Relaxed structures from a DFT study of gaseous Ru(C2H4)(CO)3; name: tricarbonyl(ethylene)ruthenium

They can include metastable forms and fragments. An ion may have rearranged or come apart. Learned potentials proposed many of the starting structures.

The neutral form of Ru(C2H4)(CO)3 (5 C, 4 H, 3 O and 1 Ru atoms, singlet), relaxed in ωB97X-D3(BJ):
13
pbc="F F F"
Ru 0.336 0.183 0.426
C -1.192 0.487 -1.148
C -0.108 -0.195 -1.71
H -2.124 -0.038 -0.92
H -1.28 1.571 -1.272
H 0.653 0.355 -2.274
H -0.175 -1.264 -1.93
C 1.459 0.83 1.793
O 2.162 1.302 2.563
C 1.448 -1.341 0.261
O 1.976 -2.358 0.265
C -1.141 0.301 1.606
O -2.013 0.169 2.339

The cation of Ru(C2H4)(CO)3 (5 C, 4 H, 3 O and 1 Ru atoms, charge +1, doublet), relaxed in ωB97X-D3(BJ):
13
pbc="F F F"
Ru -0.454 -0.483 0.185
C 1.434 0.594 -0.654
C 0.596 1.566 -0.172
H 2.268 0.217 -0.053
H 1.456 0.342 -1.72
H -0.074 2.117 -0.84
H 0.738 1.991 0.827
C -1.748 -1.86 0.711
O -2.492 -2.652 1.014
C 0.439 -0.614 1.962
O 0.952 -0.68 2.962
C -1.318 -0.321 -1.604
O -1.797 -0.219 -2.619

The anion of Ru(C2H4)(CO)3 (5 C, 4 H, 3 O and 1 Ru atoms, charge -1, doublet), relaxed in ωB97X-D3(BJ):
13
pbc="F F F"
Ru 0.029 -0.328 0.461
C -1.046 0.707 -1.1
C 0.076 0.007 -1.672
H -2.058 0.312 -1.262
H -1.018 1.801 -1.032
H 0.941 0.578 -2.03
H -0.109 -0.905 -2.255
C 1.17 1.024 1.046
O 1.89 1.841 1.457
C 1.218 -1.798 0.714
O 1.977 -2.663 0.879
C -1.179 -0.312 1.938
O -1.891 -0.264 2.855
